Relaxed structures from a DFT study of interstitial H in amorphous InGaZnO4 of low density (4.75 g/cm³)

They can include metastable forms and reference structures, such as a clean host or a free molecule. Learned potentials proposed many of the starting structures, and made any amorphous part.

A periodic cell (24 Ga, 1 H, 24 In, 96 O and 24 Zn atoms, charge +1), relaxed in r2SCAN:
169
Lattice="13.9141 0 0 0 13.9141 0 0 0 13.9141" pbc="T T T"
O 11.973 2.181 0.021
Zn 7.652 13.712 0.009
O 3.488 5.707 0.233
O 11.05 8.903 0.251
Zn 4.725 1.642 0.427
Zn 2.303 9.683 0.414
O 6.373 12.34 0.388
O 6.721 1.571 0.512
In 7.556 7.347 0.524
O 3.98 13.744 0.632
O 6.989 9.263 0.743
In 11.153 11.022 0.678
In 13.244 8.461 0.761
In 5.299 5.136 0.936
O 0.271 5.423 0.904
O 9.058 11.405 0.946
O 1.367 8.129 1.002
O 13.153 10.531 1.128
Zn 9.371 4.803 1.267
O 11.282 4.328 1.415
Zn 2.003 6.347 1.391
Zn 5.266 9.375 1.464
O 4.849 3.232 1.663
Ga 5.12 12.761 1.67
O 9.049 6.608 1.785
O 11.188 0.415 2.023
Zn 10.412 7.962 1.955
Zn 12.721 5.496 2.138
O 6.078 6.672 2.115
O 2.172 10.793 2.126
Zn 6.697 2.466 2.184
In 11.637 2.425 2.329
O 12.251 7.444 2.336
O 7.992 4.068 2.453
Ga 9.128 11.016 2.741
O 4.942 11.102 2.676
O 4.139 8.544 2.791
In 0.266 11.193 2.794
O 10.933 11.589 2.838
O 2.8 5.601 3.049
Zn 7.601 5.941 3.138
O 9.456 9.24 3.059
Zn 3.884 3.948 3.202
Ga 3.371 10.128 3.345
O 5.692 13.512 3.293
O 13.373 2.443 3.431
O 13.558 13.052 3.412
Ga 11.674 13.151 3.359
O 10.149 2.561 3.904
In 4.712 6.927 3.922
O 7.035 2.042 4.014
O 12.513 5.237 4.034
O 7.932 11.574 4.009
Ga 6.116 11.827 4
Ga 8.463 3.249 4.074
O 5.533 5.016 4.228
Zn 12.569 7.172 4.351
Ga 1.766 5.808 4.627
O 8.33 6.847 4.604
O 0.666 7.277 4.571
O 13.858 10.183 4.567
O 3.821 2.742 4.675
In 13.675 0.829 4.815
In 5.315 1.207 4.831
Ga 13.226 3.772 4.801
O 11.694 0.056 5.004
In 9.427 8.507 4.972
O 2.801 9.724 5.014
O 1.058 4.245 5.24
Ga 1.135 8.93 5.19
O 11.362 8.078 5.521
O 5.479 11.051 5.545
O 8.308 4.214 5.606
O 3.316 6.143 5.599
In 10.707 1.717 5.761
O 5.702 7.509 5.811
O 4.268 13.673 5.804
O 1.386 1.111 5.942
O 12.559 2.57 6.022
Zn 2.143 2.814 6.005
In 4.599 4.338 6
Zn 8.355 11.526 5.979
Zn 13.828 11.438 6.133
In 7.352 6.11 6.208
O 8.159 9.544 6.285
O 1.581 12.156 6.514
In 5.991 9.369 6.735
O 5.764 2.05 6.821
Ga 5.305 12.524 6.767
O 7.073 12.854 6.834
Zn 2.562 13.782 6.816
O 9.07 1.489 6.929
O 9.76 12.426 6.851
Zn 3.878 7.298 6.997
O 1.153 9.011 7.037
In 7.581 2.977 7.071
Zn 11.925 8.993 7.06
In 2.696 10.574 7.245
O 12.423 10.863 7.155
O 3.354 3.433 7.415
O 6.128 4.847 7.358
O 4.084 9.081 7.639
O 8.577 6.75 7.811
O 4.158 11.884 8.03
In 8.569 13.692 8.065
Ga 4.45 2.167 8.189
Zn 8.564 8.705 8.177
In 10.923 11.579 8.332
O 10.303 9.41 8.413
O 3.524 0.65 8.545
O 3.955 6.519 8.734
O 6.797 9.324 8.706
O 8.421 3.685 8.793
O 12.819 8.46 8.793
Ga 0.626 9.021 8.802
Ga 8.604 5.497 9.142
O 1.54 10.606 9.239
In 5.34 5.235 9.36
O 5.404 2.999 9.605
O 9.81 12.865 9.586
O 7.502 0.682 9.673
Zn 3.537 8.034 9.766
O 6.18 12.043 9.789
In 4.202 13.047 9.778
Ga 11.491 9.15 9.86
Zn 7.573 2.53 10.031
O 1.54 7.977 10.012
Ga 6.011 10.246 10.054
O 7.109 5.836 10.224
O 11.615 10.905 10.316
O 4.128 9.849 10.503
O 9.756 5.317 10.566
Ga 2.366 10.648 10.867
Ga 6.968 13.31 10.881
O 11.085 7.974 11.169
O 4.415 4.826 11.343
Zn 11.281 6.1 11.288
In 10.092 11.931 11.408
O 3.023 12.291 11.361
Ga 5.245 3.231 11.485
O 5.278 13.851 11.521
O 7.107 3.251 11.788
O 3.978 7.579 11.778
Ga 1.132 7.963 11.8
O 6.368 9.786 11.834
H 4.696 1.164 12.044
In 8.155 5.328 11.995
O 1.548 6.104 12.117
O 8.076 12.572 12.119
Ga 3.389 5.947 12.348
Ga 4.661 9.194 12.275
O 1.727 9.654 12.303
O 9.326 10.16 12.25
O 12.315 4.967 12.447
O 4.316 2.028 12.466
Ga 10.075 8.551 12.592
O 13.442 7.596 12.716
O 8.91 7.18 12.839
Zn 4.08 12.906 12.839
Ga 13.885 5.786 13.079
O 11.307 12.461 13.066
Zn 8.11 2.502 13.31
O 9.444 4.034 13.325
In 7.588 10.786 13.345
O 9.114 0.902 13.42
Ga 11.319 3.804 13.484
O 6.809 5.567 13.571
O 4.159 9.953 13.841
In 11.006 0.387 13.861

A periodic cell (24 Ga, 1 H, 24 In, 96 O and 24 Zn atoms, charge +1), relaxed in HSE06:
169
Lattice="13.9141 0 0 0 13.9141 0 0 0 13.9141" pbc="T T T"
Zn 7.669 13.716 0.025
O 3.483 5.689 0.221
O 11.049 8.912 0.243
Zn 4.742 1.661 0.42
Zn 2.292 9.664 0.42
O 6.425 12.332 0.444
O 6.735 1.579 0.519
In 7.559 7.341 0.511
O 3.996 13.751 0.624
O 6.984 9.244 0.715
In 11.16 11.022 0.676
In 13.239 8.458 0.77
In 5.293 5.161 0.926
O 0.259 5.4 0.892
O 9.075 11.358 0.947
O 1.35 8.113 1.007
O 13.145 10.518 1.149
Zn 9.384 4.807 1.265
O 11.286 4.3 1.408
Zn 1.987 6.32 1.384
Zn 5.277 9.383 1.47
O 4.862 3.262 1.653
Ga 5.132 12.768 1.666
O 9.05 6.617 1.766
O 11.206 0.436 2.002
Zn 10.409 7.981 1.952
Zn 12.711 5.492 2.135
O 6.087 6.664 2.111
O 2.166 10.783 2.131
Zn 6.702 2.499 2.182
In 11.642 2.426 2.335
O 12.246 7.437 2.328
O 8.02 4.069 2.467
Ga 9.14 11.02 2.747
O 4.94 11.114 2.679
O 4.175 8.552 2.827
In 0.272 11.203 2.791
O 10.933 11.621 2.819
O 2.781 5.597 3.055
Zn 7.621 5.95 3.128
O 9.481 9.252 3.087
Zn 3.879 3.953 3.199
Ga 3.375 10.13 3.343
Ga 11.69 13.17 3.334
O 5.68 13.517 3.295
O 13.368 2.453 3.437
O 13.571 13.069 3.377
O 10.158 2.543 3.916
In 4.728 6.931 3.936
O 7.037 2.039 4.009
O 12.514 5.232 4.034
O 7.94 11.59 4.004
Ga 6.124 11.839 3.992
Ga 8.474 3.232 4.077
O 5.512 5.022 4.225
Zn 12.564 7.163 4.359
Ga 1.77 5.821 4.637
O 8.336 6.836 4.615
O 0.666 7.286 4.593
O 13.865 10.204 4.561
O 3.835 2.748 4.676
In 13.691 0.836 4.787
In 5.317 1.22 4.832
Ga 13.228 3.781 4.813
O 11.721 0.07 4.982
In 9.422 8.496 4.979
O 2.786 9.749 5.003
Ga 1.133 8.947 5.188
O 1.055 4.261 5.252
O 11.349 8.074 5.527
O 5.522 11.069 5.55
O 8.297 4.2 5.602
O 3.325 6.156 5.598
In 10.727 1.707 5.766
O 5.725 7.512 5.809
O 4.295 13.686 5.811
O 1.391 1.11 5.911
O 12.558 2.578 6.024
Zn 2.138 2.821 6.008
In 4.599 4.348 5.993
Zn 8.352 11.538 5.988
In 7.358 6.102 6.211
Zn 13.822 11.421 6.156
O 8.168 9.54 6.282
O 1.57 12.15 6.545
In 6.004 9.374 6.723
O 5.78 2.051 6.823
Ga 5.32 12.53 6.774
Zn 2.564 13.775 6.797
O 9.096 1.483 6.936
O 9.765 12.417 6.882
O 7.085 12.85 6.886
Zn 3.892 7.312 7.003
O 1.15 9.025 7.034
In 7.597 2.96 7.06
Zn 11.901 8.985 7.077
O 12.413 10.854 7.178
O 6.12 4.854 7.346
In 2.694 10.58 7.257
O 3.369 3.435 7.402
O 4.099 9.11 7.593
O 8.564 6.737 7.819
O 4.143 11.912 8.018
In 8.596 13.694 8.084
Ga 4.458 2.172 8.181
Zn 8.555 8.7 8.183
O 10.295 9.407 8.435
In 10.928 11.573 8.352
O 3.53 0.665 8.547
O 3.978 6.535 8.737
O 6.79 9.344 8.699
O 8.407 3.671 8.781
O 12.814 8.453 8.804
Ga 0.62 9.007 8.796
Ga 8.591 5.477 9.14
O 1.536 10.582 9.244
In 5.339 5.23 9.346
O 5.405 3.006 9.598
O 9.84 12.872 9.6
O 7.516 0.661 9.691
Zn 3.509 7.997 9.813
O 6.133 12.037 9.811
In 4.177 13.053 9.768
Ga 11.489 9.146 9.869
Zn 7.574 2.515 10.033
O 1.514 7.964 10.02
Ga 5.992 10.238 10.055
O 7.1 5.81 10.222
O 11.604 10.896 10.329
O 4.111 9.834 10.515
O 9.739 5.307 10.563
Ga 2.353 10.64 10.869
Ga 6.938 13.298 10.887
O 11.087 7.967 11.176
O 4.397 4.821 11.323
Zn 11.276 6.086 11.259
O 2.981 12.302 11.333
In 10.086 11.929 11.414
Ga 5.247 3.241 11.472
O 5.245 13.856 11.507
O 7.104 3.251 11.783
O 3.975 7.564 11.792
Ga 1.11 7.959 11.806
O 6.354 9.788 11.832
H 4.7 1.175 12.032
In 8.149 5.333 11.993
O 1.536 6.101 12.117
O 8.058 12.565 12.116
O 9.316 10.16 12.241
Ga 3.373 5.93 12.34
Ga 4.66 9.181 12.279
O 1.711 9.647 12.3
O 12.31 4.96 12.434
O 4.33 2.036 12.458
Ga 10.071 8.554 12.589
O 13.439 7.587 12.736
O 8.902 7.184 12.828
Zn 3.986 12.97 12.812
Ga 13.874 5.774 13.074
O 11.292 12.464 13.073
Zn 8.119 2.494 13.296
O 9.448 4.037 13.323
In 7.59 10.783 13.347
O 9.131 0.898 13.418
Ga 11.32 3.794 13.47
O 6.801 5.577 13.562
In 11.023 0.397 13.842
O 11.988 2.177 13.901
O 4.149 9.903 13.851

A periodic cell (24 Ga, 24 In, 96 O and 24 Zn atoms), relaxed in r2SCAN:
168
Lattice="13.9141 0 0 0 13.9141 0 0 0 13.9141" pbc="T T T"
O 4.229 9.663 0.002
Zn 7.649 13.737 0.04
O 3.487 5.713 0.207
O 11.082 8.886 0.248
Zn 2.366 9.642 0.446
O 6.697 1.587 0.527
Zn 4.685 1.753 0.471
In 7.606 7.355 0.525
O 6.497 12.321 0.498
O 3.995 13.815 0.628
In 11.204 11.014 0.664
In 13.277 8.455 0.756
O 7.103 9.275 0.833
In 5.294 5.176 0.924
O 0.27 5.431 0.875
O 9.133 11.365 0.937
O 1.382 8.12 1.052
O 13.194 10.526 1.117
Zn 9.363 4.796 1.251
O 11.283 4.329 1.393
Zn 2.015 6.328 1.375
Zn 5.36 9.296 1.537
Ga 5.103 12.772 1.595
O 4.904 3.299 1.722
O 9.082 6.602 1.799
O 11.201 0.409 2.005
Zn 10.443 7.96 1.965
Zn 12.724 5.499 2.114
O 6.096 6.684 2.132
O 2.207 10.765 2.144
Zn 6.729 2.482 2.189
In 11.641 2.424 2.297
O 12.284 7.448 2.342
O 8.017 4.079 2.474
O 4.955 11.102 2.64
Ga 9.171 10.985 2.73
In 0.301 11.179 2.791
O 10.978 11.568 2.836
O 4.202 8.547 2.888
O 2.825 5.614 3.055
Zn 7.623 5.951 3.147
O 9.509 9.221 3.1
Zn 3.908 3.978 3.23
Ga 11.699 13.14 3.333
O 5.698 13.507 3.256
O 13.385 2.447 3.391
Ga 3.42 10.141 3.374
O 13.585 13.053 3.362
O 10.176 2.576 3.887
Ga 6.149 11.821 3.932
O 7.072 2.032 4.015
O 12.543 5.242 4.014
In 4.755 6.919 3.979
O 7.965 11.563 3.98
Ga 8.484 3.252 4.089
O 5.601 5.028 4.296
Zn 12.609 7.177 4.349
Ga 1.802 5.814 4.639
O 8.336 6.828 4.639
O 0.701 7.283 4.62
O 13.892 10.182 4.57
O 3.851 2.734 4.663
In 13.7 0.822 4.758
In 5.334 1.179 4.78
Ga 13.254 3.772 4.766
O 11.723 0.057 4.973
In 9.452 8.477 5.009
O 2.834 9.755 5.049
O 1.084 4.239 5.212
Ga 1.179 8.945 5.214
O 11.396 8.048 5.543
O 5.543 11.021 5.497
O 8.338 4.184 5.641
O 3.352 6.114 5.619
In 10.747 1.725 5.73
O 4.286 13.641 5.757
O 1.418 1.09 5.868
O 5.728 7.501 5.874
O 12.599 2.571 5.994
Zn 2.162 2.798 5.962
In 4.64 4.29 6.03
Zn 8.365 11.502 5.952
In 7.348 6.066 6.235
Zn 13.873 11.402 6.168
O 8.178 9.525 6.308
O 1.613 12.139 6.553
Ga 5.351 12.504 6.697
O 5.762 2.035 6.782
In 6.001 9.375 6.781
O 9.796 12.37 6.831
O 7.113 12.859 6.796
Zn 2.579 13.771 6.778
O 9.116 1.474 6.893
In 7.596 2.926 7.087
Zn 3.962 7.216 7.053
Zn 11.98 8.954 7.08
O 1.144 9.077 7.06
O 12.448 10.834 7.161
In 2.744 10.569 7.292
O 3.343 3.392 7.401
O 6.138 4.799 7.416
O 4.09 9.024 7.689
O 8.581 6.713 7.832
O 4.291 11.813 8.006
In 8.639 13.669 8.025
Ga 4.434 2.104 8.147
Zn 8.582 8.671 8.195
In 10.942 11.527 8.332
O 10.336 9.357 8.423
O 3.513 0.582 8.457
O 6.825 9.304 8.742
O 8.38 3.633 8.829
O 3.995 6.448 8.783
O 12.875 8.464 8.822
Ga 0.678 9.056 8.849
Ga 8.556 5.449 9.153
O 1.627 10.619 9.299
In 5.292 5.088 9.471
O 7.636 0.67 9.616
O 5.333 2.862 9.616
O 9.856 12.827 9.569
Zn 3.585 8.032 9.742
In 4.317 13.046 9.717
O 6.26 12.001 9.844
Ga 11.524 9.121 9.876
O 1.589 7.964 10.007
Zn 7.463 2.497 10.061
Ga 6.071 10.216 10.124
O 7.074 5.795 10.244
O 11.635 10.874 10.331
O 9.717 5.269 10.573
O 4.182 9.846 10.566
Ga 2.478 10.755 10.931
Ga 7.034 13.349 10.854
O 11.103 7.948 11.18
O 5.401 0.222 11.255
Zn 11.222 6.073 11.291
O 3.092 12.451 11.313
O 4.382 4.597 11.386
In 10.101 11.909 11.405
Ga 5.033 2.828 11.527
O 4.037 7.464 11.714
O 6.945 3.147 11.812
Ga 1.22 7.977 11.8
O 6.423 9.688 11.886
In 8.105 5.28 11.997
O 1.569 6.092 12.099
O 8.101 12.579 12.122
O 9.334 10.141 12.248
Ga 3.408 5.832 12.298
Ga 4.703 9.07 12.29
O 1.827 9.672 12.318
O 12.306 4.983 12.444
O 3.924 1.965 12.645
Ga 10.087 8.536 12.598
Zn 3.945 13.796 12.578
O 13.511 7.63 12.703
O 8.949 7.138 12.836
Ga 13.895 5.803 13.046
O 11.333 12.46 13.048
Zn 8.048 2.485 13.274
O 9.422 4.012 13.313
O 9.106 0.921 13.445
In 7.606 10.789 13.368
Ga 11.304 3.804 13.464
O 6.836 5.585 13.6
In 10.995 0.379 13.843
O 11.964 2.179 13.909

A periodic cell (24 Ga, 1 H, 24 In, 96 O and 24 Zn atoms, charge -1), relaxed in r2SCAN:
169
Lattice="13.9141 0 0 0 13.9141 0 0 0 13.9141" pbc="T T T"
O 12.13 2.229 0.081
O 6.331 9.04 0.131
Zn 7.834 13.709 0.071
O 3.667 5.708 0.226
O 11.113 8.802 0.277
Zn 2.34 9.848 0.298
O 6.821 1.476 0.383
O 4.123 13.514 0.482
In 7.398 7.266 0.568
In 11.139 10.914 0.704
O 6.746 12.267 0.685
In 13.336 8.445 0.815
O 1.504 8.218 0.87
O 0.371 5.588 0.957
O 9.039 10.816 1.034
O 13.15 10.509 1.185
Zn 9.401 4.83 1.304
Zn 2.233 6.46 1.375
O 11.366 4.38 1.482
O 5.043 3.328 1.638
Ga 5.223 12.667 1.625
O 9.038 6.65 1.757
Zn 5.473 9.088 1.834
Zn 6.688 2.474 2.036
Zn 10.444 7.925 2.001
O 11.221 0.492 2.07
O 2.177 10.901 2.089
Zn 12.825 5.528 2.196
In 11.632 2.495 2.416
O 12.32 7.47 2.401
O 8.053 4.116 2.501
O 6.355 7.381 2.465
O 5.051 10.949 2.678
O 3.894 8.486 2.768
In 0.279 11.229 2.814
O 10.866 11.688 2.778
Ga 9.164 10.892 2.858
Zn 4.158 4.148 3.029
O 2.914 5.69 3.075
Zn 7.595 6 3.178
O 9.662 9.186 3.266
Ga 3.343 10.16 3.287
O 5.631 13.435 3.292
O 13.534 13.075 3.421
Ga 11.656 13.194 3.382
O 13.392 2.466 3.478
O 7.069 1.967 3.883
O 10.143 2.575 3.973
In 4.759 7.003 3.952
Ga 6.138 11.807 4.01
Ga 8.419 3.235 4.084
O 12.535 5.249 4.082
O 7.956 11.543 4.059
O 5.731 5.168 4.273
Zn 12.631 7.183 4.406
O 3.942 2.878 4.545
Ga 1.86 5.843 4.621
O 0.735 7.302 4.563
O 13.851 10.2 4.572
In 5.33 1.247 4.739
O 8.531 6.692 4.699
In 13.672 0.837 4.837
Ga 13.27 3.795 4.847
O 11.685 0.078 5.042
O 2.786 9.847 4.984
In 9.509 8.397 5.138
O 1.107 4.29 5.208
Ga 1.169 8.966 5.177
O 3.388 6.18 5.639
O 5.51 11.108 5.584
O 8.266 4.114 5.674
O 11.462 8.008 5.661
O 1.459 1.126 5.833
In 10.707 1.749 5.82
Zn 2.252 2.817 5.772
O 5.774 7.55 5.838
O 4.299 13.758 5.807
In 4.674 4.37 5.96
Zn 8.36 11.545 6.041
O 12.58 2.588 6.061
In 7.359 6.068 6.223
Zn 13.827 11.422 6.177
O 8.216 9.551 6.324
O 1.559 12.198 6.52
In 6.026 9.409 6.733
O 5.771 2.093 6.791
Ga 5.319 12.599 6.787
Zn 2.576 13.806 6.809
O 9.738 12.458 6.943
O 7.092 12.914 6.867
O 1.122 9.052 7.017
O 9.138 1.522 7.082
Zn 3.976 7.283 7.086
In 7.593 2.955 7.208
Zn 11.985 8.995 7.155
In 2.711 10.623 7.248
O 12.396 10.884 7.184
O 3.329 3.451 7.281
O 6.092 4.89 7.421
O 4.1 9.13 7.561
O 8.559 6.756 7.861
O 4.139 11.977 8.03
Ga 4.404 2.218 8.103
Zn 8.551 8.713 8.237
In 8.537 13.728 8.18
In 10.901 11.577 8.389
O 3.496 0.703 8.52
O 10.312 9.402 8.488
O 6.81 9.454 8.693
Ga 0.678 9.018 8.807
O 4.081 6.613 8.856
O 12.857 8.486 8.894
O 8.172 3.725 8.984
Ga 8.557 5.531 9.232
O 1.538 10.625 9.183
In 5.403 5.236 9.498
O 5.131 3.025 9.661
O 6.158 12.206 9.731
O 9.822 12.899 9.655
O 7.441 0.759 9.766
In 4.188 13.17 9.82
Zn 3.651 8.109 9.897
Ga 11.497 9.161 9.943
O 1.609 8.007 10.03
Ga 5.919 10.399 9.962
Zn 7.17 2.595 10.257
O 7.116 5.989 10.335
O 4.138 9.938 10.428
O 11.616 10.928 10.367
H 2.423 2.726 10.542
O 9.776 5.337 10.597
Ga 2.403 10.672 10.802
Ga 6.93 13.354 10.97
Ga 3.79 3.137 11.097
O 11.059 7.958 11.218
O 2.887 12.385 11.235
Zn 11.307 6.08 11.331
O 4.295 4.934 11.392
In 10.101 11.964 11.471
O 6.428 10.076 11.706
O 5.274 13.788 11.722
Ga 1.084 8.076 11.796
O 4.11 7.805 11.942
O 7.234 3.379 11.959
In 8.17 5.301 12.076
O 1.583 6.247 12.144
O 1.609 9.784 12.235
O 8.101 12.606 12.168
O 9.387 10.168 12.301
Ga 3.415 6.194 12.418
O 12.412 5.001 12.486
Ga 4.976 9.303 12.546
O 13.426 7.654 12.732
Ga 10.056 8.514 12.662
O 4.307 2.613 12.754
Zn 3.956 12.395 12.845
O 8.781 7.245 12.879
Ga 0.037 5.873 13.123
Zn 8.289 2.445 13.204
O 11.287 12.435 13.18
In 7.609 10.757 13.345
Zn 5.089 1.031 13.426
O 9.593 4.069 13.388
O 9.31 0.886 13.465
O 4.029 10.533 13.542
Ga 11.432 3.843 13.557
In 5.173 4.237 13.717
O 6.811 5.469 13.7
In 11.207 0.417 13.908

A periodic cell (24 Ga, 1 H, 24 In, 96 O and 24 Zn atoms, charge -1), relaxed in HSE06:
169
Lattice="13.9141 0 0 0 13.9141 0 0 0 13.9141" pbc="T T T"
O 12.156 2.212 0.018
O 6.341 9.03 0.136
Zn 7.838 13.702 0.075
O 3.633 5.699 0.211
O 11.096 8.824 0.268
Zn 2.321 9.842 0.299
O 6.828 1.474 0.381
In 7.385 7.239 0.547
O 4.128 13.516 0.483
In 11.141 10.924 0.7
O 6.737 12.258 0.674
In 13.323 8.45 0.826
O 0.356 5.565 0.948
O 1.481 8.215 0.892
O 9.046 10.85 1.023
O 13.137 10.503 1.209
Zn 9.419 4.825 1.302
Zn 2.2 6.437 1.379
O 11.378 4.335 1.477
Ga 5.228 12.675 1.626
O 5.037 3.334 1.667
O 9.034 6.648 1.734
Zn 5.504 9.087 1.853
O 11.269 0.501 2.045
Zn 6.684 2.468 2.036
Zn 10.427 7.943 1.986
O 2.174 10.895 2.095
Zn 12.808 5.522 2.193
In 11.641 2.486 2.429
O 6.357 7.354 2.445
O 12.305 7.463 2.387
O 8.068 4.112 2.502
O 5.059 10.959 2.685
O 3.93 8.496 2.802
Ga 9.168 10.915 2.847
In 0.288 11.232 2.815
O 10.866 11.713 2.766
Zn 4.146 4.147 3.063
O 2.895 5.694 3.087
Zn 7.62 6.006 3.172
O 9.645 9.205 3.256
Ga 3.352 10.166 3.286
O 5.632 13.442 3.289
O 13.553 13.079 3.409
Ga 11.679 13.204 3.364
O 13.391 2.476 3.491
O 7.064 1.965 3.887
O 10.145 2.554 3.975
In 4.773 7.004 3.962
Ga 6.148 11.823 4.008
Ga 8.424 3.222 4.076
O 12.538 5.249 4.085
O 7.966 11.564 4.052
O 5.7 5.167 4.279
Zn 12.624 7.182 4.409
O 3.944 2.878 4.575
Ga 1.859 5.86 4.638
O 0.732 7.315 4.59
O 13.856 10.217 4.569
O 8.522 6.704 4.709
In 13.691 0.844 4.817
In 5.329 1.262 4.753
Ga 13.273 3.806 4.862
O 11.713 0.097 5.018
O 2.768 9.878 4.971
In 9.495 8.409 5.118
O 1.104 4.306 5.225
Ga 1.17 8.985 5.182
O 3.391 6.193 5.644
O 11.439 8.029 5.647
O 5.555 11.127 5.59
O 8.255 4.114 5.654
O 1.457 1.127 5.828
In 10.728 1.746 5.818
Zn 2.242 2.827 5.8
O 5.791 7.559 5.831
O 4.324 13.765 5.812
In 4.663 4.388 5.972
Zn 8.362 11.56 6.049
O 12.577 2.602 6.067
In 7.361 6.07 6.228
Zn 13.824 11.41 6.193
O 8.222 9.553 6.317
O 1.55 12.198 6.554
In 6.037 9.416 6.722
O 5.786 2.095 6.801
Ga 5.336 12.607 6.799
Zn 2.585 13.803 6.807
O 7.107 12.913 6.912
O 1.127 9.066 7.021
O 9.752 12.449 6.967
O 9.157 1.514 7.065
Zn 3.981 7.308 7.087
In 7.611 2.941 7.175
Zn 11.954 8.991 7.165
O 12.395 10.878 7.209
O 3.343 3.456 7.291
In 2.707 10.637 7.269
O 6.085 4.904 7.411
O 4.11 9.163 7.506
O 8.55 6.747 7.863
O 4.129 12.004 8.023
Ga 4.419 2.224 8.109
Zn 8.544 8.709 8.235
In 8.575 13.732 8.188
In 10.913 11.574 8.408
O 3.514 0.713 8.53
O 10.304 9.403 8.503
O 6.803 9.467 8.683
Ga 0.667 9.016 8.804
O 8.19 3.71 8.936
O 4.098 6.637 8.852
O 12.849 8.48 8.897
Ga 8.551 5.51 9.219
O 1.532 10.612 9.193
In 5.389 5.237 9.485
O 5.14 3.038 9.66
O 9.856 12.903 9.666
O 7.462 0.733 9.762
O 6.118 12.191 9.757
In 4.175 13.173 9.824
Zn 3.621 8.081 9.94
Ga 11.49 9.15 9.948
O 1.579 8.003 10.038
Ga 5.902 10.383 9.967
Zn 7.205 2.585 10.224
O 7.109 5.946 10.32
O 4.121 9.921 10.416
O 11.606 10.913 10.38
H 2.438 2.668 10.561
O 9.766 5.329 10.583
Ga 2.399 10.666 10.806
Ga 6.918 13.345 10.964
Ga 3.802 3.139 11.098
O 11.057 7.95 11.226
O 2.887 12.377 11.231
O 4.246 4.947 11.346
Zn 11.302 6.065 11.303
In 10.099 11.954 11.475
O 6.411 10.066 11.713
O 5.269 13.804 11.712
Ga 1.058 8.078 11.802
O 7.31 3.352 11.921
O 4.098 7.8 11.966
In 8.166 5.281 12.061
O 1.562 6.255 12.147
O 1.592 9.78 12.233
O 8.097 12.601 12.159
O 9.367 10.161 12.289
Ga 3.392 6.183 12.405
O 12.408 4.997 12.477
Ga 4.976 9.291 12.566
Ga 10.039 8.51 12.657
O 4.333 2.647 12.761
O 13.419 7.655 12.757
O 8.772 7.231 12.872
Zn 3.94 12.393 12.852
Ga 0.022 5.869 13.121
Zn 8.317 2.429 13.2
O 11.287 12.434 13.175
In 7.605 10.759 13.337
Zn 5.092 1.04 13.415
O 9.609 4.069 13.391
O 9.329 0.869 13.494
Ga 11.442 3.822 13.54
O 4.012 10.52 13.535
O 6.778 5.463 13.659
In 5.136 4.254 13.772
In 11.231 0.418 13.886
